Relaxed structures from a DFT study of the aqueous cleavage of the Sn-O bond of Sn(OH)3-OSn(OH)3 (a cluster model of SnO2) by HO2⁻ (keeping its O-O bond); 3 further explicit waters

They can include metastable forms and fragments. Learned potentials proposed many of the starting structures.

The reactants' complex (13 H, 12 O and 2 Sn atoms, charge -1, singlet), relaxed in B3LYP-D4 in a continuum of water:
27
pbc="F F F"
O -1.746 0.856 2.563
Sn -1.142 -0.906 1.856
O -2.411 -2.244 1.078
O -1.292 -1.863 3.643
O -0.906 -0.052 -0.125
Sn 0.137 1.761 -0.598
O 1.78 1.079 0.319
O 1.001 3.523 -1.156
O -0.185 1.28 -2.532
O 0.189 -2.26 -1.436
O 1.232 -2.756 -0.567
O -1.358 2.595 0.475
O 1.419 -0.77 -3.248
O 0.855 -1.254 1.626
H -1.667 1.561 1.875
H -2.57 -2.066 0.138
H -0.859 -1.354 4.346
H 1.58 0.247 0.803
H 0.88 0.038 -3.034
H 0.018 2.042 -3.1
H 1.124 -2.192 0.251
H -1.203 3.544 0.607
H 1.421 3.959 -0.398
H 2.323 -0.551 -2.976
H -0.572 -0.791 -0.689
H 0.708 -1.763 -2.135
H 1.243 -1.665 2.416

The products' complex (13 H, 12 O and 2 Sn atoms, charge -1, singlet), relaxed in B3LYP-D4 in a continuum of water:
27
pbc="F F F"
O 2.576 1.461 3.089
Sn 1.43 1.605 1.416
O 1.644 -0.371 1.049
O 0.219 1.607 -0.383
O -0.244 2.282 2.283
Sn -1.089 -1.954 -1.238
O -2.717 -3.171 -1.076
O -2.301 -0.498 -1.984
O -0.743 -1.791 0.727
O 1.737 -1.077 -1.54
O 0.416 -0.537 -1.797
O -0.033 -3.392 -2.186
O -2.406 1.57 -0.265
O 2.672 2.874 0.494
H 2.81 2.339 3.429
H 2.255 -0.786 1.679
H -0.777 1.669 -0.235
H -2.447 -4.089 -0.92
H -3.186 -0.859 -2.154
H 0.081 -1.279 0.894
H 0.331 0.781 -0.972
H 0.88 -3.075 -2.295
H -0.094 2.402 3.235
H -2.728 1.238 0.587
H -2.462 0.792 -0.886
H 1.854 -0.872 -0.573
H 2.321 3.13 -0.375

An intermediate (13 H, 12 O and 2 Sn atoms, charge -1, singlet), relaxed in B3LYP-D4 in a continuum of water:
27
pbc="F F F"
O -0.708 -1.396 -1.967
Sn -1.117 0.533 -1.37
O -1.168 2.296 -0.319
O -3.135 0.291 -1.255
O -0.918 -0.339 0.629
Sn 0.617 -1.063 1.813
O -0.356 -0.656 3.543
O 0.503 -3.048 2.089
O 1.97 0.387 2.194
O 1.76 -1.351 0.066
O 1.285 -2.514 -0.657
O 1.111 0.745 -1.353
O 1.409 2.594 0.575
O -1.14 1.359 -3.235
H -0.538 -1.413 -2.922
H -1.378 3.029 -0.918
H -3.385 -0.592 -1.569
H -0.945 -1.386 3.791
H 0.772 -3.471 1.254
H 1.892 0.674 3.119
H 0.518 -2.137 -1.196
H 1.488 -0.069 -0.895
H 1.372 1.501 -0.755
H 0.43 2.604 0.435
H 1.575 1.874 1.227
H -0.245 1.615 -3.506
H -1.669 -0.067 1.183

An intermediate (13 H, 12 O and 2 Sn atoms, charge -1, singlet), relaxed in B3LYP-D4 in a continuum of water:
27
pbc="F F F"
O 0.336 -2.269 0.149
Sn -0.525 -1.42 -1.48
O 0.536 -1.257 -3.172
O -1.328 -3.219 -1.988
O 0.316 0.382 -0.748
Sn 0.022 1.489 1.083
O 2.048 1.375 1.355
O -1.952 0.948 1.036
O -0.203 2.277 2.945
O -1.253 -1 2.609
O 0.075 -0.684 2.14
O 0.02 3.243 0.072
O 3.039 0.578 -0.992
O -2.273 -0.425 -1.33
H 0.059 -3.192 0.27
H 1.006 -0.408 -3.218
H -1.77 -3.171 -2.851
H 2.272 0.874 2.154
H -2.182 0.518 0.179
H -1.142 2.322 3.183
H 0.221 -1.375 1.396
H -0.006 3.086 -0.884
H 1.274 0.439 -0.995
H 2.866 0.907 -0.069
H 3.351 1.352 -1.485
H -1.784 -0.336 2.066
H -3.025 -1.032 -1.424
